Relaxed structures: V3Mn4Si

A uniaxial stress strained V3Mn4Si along [1-100]. Positive strain is tensile. Indices refer to the conventional cell of the ordered crystal (R-3m). The atoms and the rest of the lattice relaxed, so that the only stress is the imposed one.

V3Mn4Si (R-3m), -2% uniaxial strain along [1-100], spin-polarized, relaxed in PBEsol (VASP):
{"group": "C2/m", "cell": {"a": 6.759, "b": 4.003, "c": 6.961, "beta": 108.98}, "sites": [["Mn", "4i", 0.1225, 0, 0.3693], ["Mn", "4i", 0.126, 0.5, 0.8777], ["Si", "2d", 0, 0.5, 0.5], ["V", "2a", 0, 0, 0], ["V", "4i", 0.2474, 0, 0.7397]]}

V3Mn4Si (R-3m), -1% uniaxial strain along [1-100], spin-polarized, relaxed in PBEsol (VASP):
{"group": "C2/m", "cell": {"a": 6.828, "b": 3.993, "c": 6.946, "beta": 109.18}, "sites": [["Mn", "4i", 0.1227, 0, 0.3692], ["Mn", "4i", 0.126, 0.5, 0.8779], ["Si", "2d", 0, 0.5, 0.5], ["V", "2a", 0, 0, 0], ["V", "4i", 0.247, 0, 0.7398]]}

V3Mn4Si (R-3m), +1% uniaxial strain along [1-100], spin-polarized, relaxed in PBEsol (VASP):
{"group": "C2/m", "cell": {"a": 6.966, "b": 3.971, "c": 6.918, "beta": 109.54}, "sites": [["Mn", "4i", 0.1234, 0, 0.3691], ["Mn", "4i", 0.126, 0.5, 0.8782], ["Si", "2d", 0, 0.5, 0.5], ["V", "2a", 0, 0, 0], ["V", "4i", 0.2463, 0, 0.7401]]}

V3Mn4Si (R-3m), +2% uniaxial strain along [1-100], spin-polarized, relaxed in PBEsol (VASP):
{"group": "C2/m", "cell": {"a": 7.034, "b": 3.959, "c": 6.905, "beta": 109.7}, "sites": [["Mn", "4i", 0.1237, 0, 0.3691], ["Mn", "4i", 0.1259, 0.5, 0.8783], ["Si", "2d", 0, 0.5, 0.5], ["V", "2a", 0, 0, 0], ["V", "4i", 0.2459, 0, 0.7403]]}

V3Mn4Si (R-3m), +2% uniaxial strain along [1-100], other dimensions held, spin-polarized, relaxed in PBEsol (VASP):
{"group": "C2/m", "cell": {"a": 7.034, "b": 3.982, "c": 6.947, "beta": 109.73}, "sites": [["Mn", "4i", 0.1236, 0, 0.369], ["Mn", "4i", 0.126, 0.5, 0.8784], ["Si", "2d", 0, 0.5, 0.5], ["V", "2a", 0, 0, 0], ["V", "4i", 0.246, 0, 0.7402]]}
